Relaxed structures: ZrTi2N

One point defect at a time was put into ZrTi2N: Ti vacancy; Zr vacancy; Zr interstitial. The perfect cell has 36 atoms. Its lattice was held, and the atoms relaxed.

ZrTi2N (Cmmm), relaxed in r2SCAN+rVV10:
{"group": "Cmmm", "cell": {"a": 4.652, "b": 8.467, "c": 3.05}, "sites": [["N", "2b", 0, 0.5, 0], ["Ti", "4j", 0, 0.3389, 0.5], ["Zr", "2a", 0, 0, 0]]}

A neutral Ti vacancy in ZrTi2N (Cmmm), 36-atom cell, relaxed in r2SCAN:
{"group": "Amm2", "cell": {"a": 9.174, "b": 13.99, "c": 8.49}, "sites": [["N", "2a", 0, 0, 0.834], ["N", "4c", 0.3243, 0, 0.8216], ["N", "4d", 0, 0.1673, 0.3324], ["N", "8f", 0.3337, 0.1669, 0.3338], ["Ti", "2b", 0.5, 0, 0.688], ["Ti", "4c", 0.1623, 0, 0.6667], ["Ti", "4c", 0.1712, 0, 0.9948], ["Ti", "4e", 0.5, 0.1642, 0.1746], ["Ti", "4e", 0.5, 0.1687, 0.4963], ["Ti", "8f", 0.1659, 0.1671, 0.4931], ["Ti", "8f", 0.1668, 0.168, 0.172], ["Zr", "2a", 0, 0, 0.3315], ["Zr", "4c", 0.329, 0, 0.3348], ["Zr", "4d", 0, 0.1665, 0.8344], ["Zr", "8f", 0.333, 0.1655, 0.8363]]}

A neutral Ti vacancy in ZrTi2N (Cmmm), 36-atom cell, relaxed in PBEsol:
{"group": "Amm2", "cell": {"a": 9.102, "b": 13.821, "c": 8.423}, "sites": [["N", "2a", 0, 0, 0.8342], ["N", "4c", 0.3261, 0, 0.8235], ["N", "4d", 0, 0.1671, 0.3323], ["N", "8f", 0.3339, 0.1671, 0.3338], ["Ti", "2b", 0.5, 0, 0.6854], ["Ti", "4c", 0.162, 0, 0.6664], ["Ti", "4c", 0.1711, 0, 0.9949], ["Ti", "4e", 0.5, 0.1632, 0.1737], ["Ti", "4e", 0.5, 0.1687, 0.4968], ["Ti", "8f", 0.1662, 0.1673, 0.4935], ["Ti", "8f", 0.167, 0.1678, 0.1717], ["Zr", "2a", 0, 0, 0.3317], ["Zr", "4c", 0.3296, 0, 0.336], ["Zr", "4d", 0, 0.1663, 0.8339], ["Zr", "8f", 0.3335, 0.1649, 0.8358]]}

A neutral Ti vacancy in ZrTi2N (Cmmm), 36-atom cell, relaxed in r2SCAN+rVV10:
{"group": "Amm2", "cell": {"a": 9.15, "b": 13.957, "c": 8.467}, "sites": [["N", "2a", 0, 0, 0.8342], ["N", "4c", 0.3248, 0, 0.8218], ["N", "4d", 0, 0.1672, 0.3324], ["N", "8f", 0.3338, 0.167, 0.3338], ["Ti", "2b", 0.5, 0, 0.687], ["Ti", "4c", 0.1624, 0, 0.6664], ["Ti", "4c", 0.1713, 0, 0.9954], ["Ti", "4e", 0.5, 0.1639, 0.1739], ["Ti", "4e", 0.5, 0.1687, 0.4967], ["Ti", "8f", 0.166, 0.1671, 0.4935], ["Ti", "8f", 0.1668, 0.168, 0.1716], ["Zr", "2a", 0, 0, 0.3314], ["Zr", "4c", 0.3291, 0, 0.3346], ["Zr", "4d", 0, 0.1665, 0.8344], ["Zr", "8f", 0.3331, 0.1655, 0.8365]]}

A neutral Zr vacancy in ZrTi2N (Cmmm), 36-atom cell, relaxed in r2SCAN:
{"group": "Cmmm", "cell": {"a": 8.49, "b": 13.99, "c": 9.174}, "sites": [["N", "2b", 0, 0.5, 0], ["N", "4i", 0, 0.1726, 0], ["N", "4l", 0, 0.5, 0.3354], ["N", "8n", 0, 0.1654, 0.3282], ["Ti", "4h", 0.1618, 0.5, 0.5], ["Ti", "8o", 0.1578, 0.5, 0.1671], ["Ti", "8q", 0.1593, 0.1666, 0.5], ["Ti", "16r", 0.161, 0.1664, 0.1628], ["Zr", "4i", 0, 0.3367, 0], ["Zr", "4k", 0, 0, 0.3363], ["Zr", "8n", 0, 0.3326, 0.3328]]}

A neutral Zr vacancy in ZrTi2N (Cmmm), 36-atom cell, relaxed in PBEsol:
{"group": "Cmmm", "cell": {"a": 8.423, "b": 13.821, "c": 9.102}, "sites": [["N", "2b", 0, 0.5, 0], ["N", "4i", 0, 0.1716, 0], ["N", "4l", 0, 0.5, 0.3351], ["N", "8n", 0, 0.1656, 0.3293], ["Ti", "4h", 0.1622, 0.5, 0.5], ["Ti", "8o", 0.1586, 0.5, 0.1672], ["Ti", "8q", 0.1601, 0.1665, 0.5], ["Ti", "16r", 0.1612, 0.1662, 0.1631], ["Zr", "4i", 0, 0.3367, 0], ["Zr", "4k", 0, 0, 0.3353], ["Zr", "8n", 0, 0.3326, 0.3326]]}

A neutral Zr vacancy in ZrTi2N (Cmmm), 36-atom cell, relaxed in r2SCAN+rVV10:
{"group": "Cmmm", "cell": {"a": 8.467, "b": 13.957, "c": 9.15}, "sites": [["N", "2b", 0, 0.5, 0], ["N", "4i", 0, 0.1722, 0], ["N", "4l", 0, 0.5, 0.3354], ["N", "8n", 0, 0.1654, 0.3283], ["Ti", "4h", 0.1622, 0.5, 0.5], ["Ti", "8o", 0.1583, 0.5, 0.1669], ["Ti", "8q", 0.1598, 0.1666, 0.5], ["Ti", "16r", 0.1613, 0.1662, 0.1628], ["Zr", "4i", 0, 0.3366, 0], ["Zr", "4k", 0, 0, 0.3362], ["Zr", "8n", 0, 0.3326, 0.3327]]}

A neutral Zr interstitial in ZrTi2N (Cmmm), 36-atom cell, relaxed in r2SCAN:
37
Lattice="6.9951 -4.2449 0 -6.9951 -4.2449 0 0 0 -9.1735" pbc="T T T"
Zr 2.318 -4.321 -9.148
Zr 0.067 -0.08 -9.147
N 4.69 -4.412 -9.043
Ti -4.604 -5.666 -7.645
Ti -0.005 -5.666 -7.645
Ti -4.653 -2.921 -7.645
Ti 0.042 -2.92 -7.645
Ti 4.691 -2.946 -7.645
Ti -2.306 -1.522 -7.645
N 4.69 -4.412 -6.246
N -4.624 -4.26 -6.115
Zr -2.305 -4.263 -6.11
N 0.013 -4.259 -6.116
Zr 2.318 -4.321 -6.141
Zr 0.067 -0.08 -6.142
Ti 4.691 -2.993 -4.951
Ti -4.651 -5.605 -4.605
Ti 0.043 -5.607 -4.608
Ti 4.69 -5.562 -4.594
Ti -4.677 -2.858 -4.621
Ti 0.065 -2.86 -4.619
Zr -0.016 -8.408 -3.058
Zr -2.296 -5.986 -3.058
N -4.599 -4.211 -3.058
N -0.018 -4.216 -3.058
Zr 2.405 -4.161 -3.058
N 4.691 -4.1 -3.058
Zr -2.312 -3.536 -3.058
Ti -4.651 -5.605 -1.511
Ti 0.043 -5.607 -1.508
Ti 4.69 -5.562 -1.522
Ti -4.677 -2.858 -1.494
Ti 0.065 -2.86 -1.496
Ti 4.691 -2.993 -1.164
N -4.624 -4.26 0
Zr -2.305 -4.263 -0.006
N 0.013 -4.259 0

A neutral Zr interstitial in ZrTi2N (Cmmm), 36-atom cell, relaxed in r2SCAN+rVV10:
37
Lattice="6.9784 -4.2336 0 -6.9784 -4.2336 0 0 0 -9.1504" pbc="T T T"
Zr 2.313 -4.31 -9.125
Zr 0.066 -0.078 -9.124
N 4.679 -4.399 -9.02
Ti -4.593 -5.654 -7.625
Ti -0.006 -5.654 -7.625
Ti -4.642 -2.908 -7.625
Ti 0.042 -2.908 -7.625
Ti 4.679 -2.933 -7.625
Ti -2.3 -1.522 -7.625
N 4.679 -4.399 -6.231
Zr -2.3 -4.253 -6.094
Zr 2.313 -4.31 -6.126
N -4.613 -4.248 -6.1
N 0.014 -4.247 -6.101
Zr 0.066 -0.078 -6.126
Ti 4.679 -2.982 -4.938
Ti -4.641 -5.595 -4.595
Ti 0.043 -5.596 -4.596
Ti 4.679 -5.549 -4.582
Ti -4.665 -2.848 -4.61
Ti 0.065 -2.848 -4.609
Zr -0.015 -8.386 -3.05
Zr -2.296 -5.967 -3.05
N -4.585 -4.203 -3.05
N -0.018 -4.205 -3.05
Zr 2.396 -4.152 -3.05
N 4.679 -4.089 -3.05
Zr -2.302 -3.526 -3.05
Ti -4.641 -5.595 -1.505
Ti 0.043 -5.596 -1.504
Ti 4.679 -5.549 -1.518
Ti -4.665 -2.848 -1.491
Ti 0.065 -2.848 -1.492
Ti 4.679 -2.982 -1.162
Zr -2.3 -4.253 -0.006
N -4.613 -4.248 0
N 0.014 -4.247 0
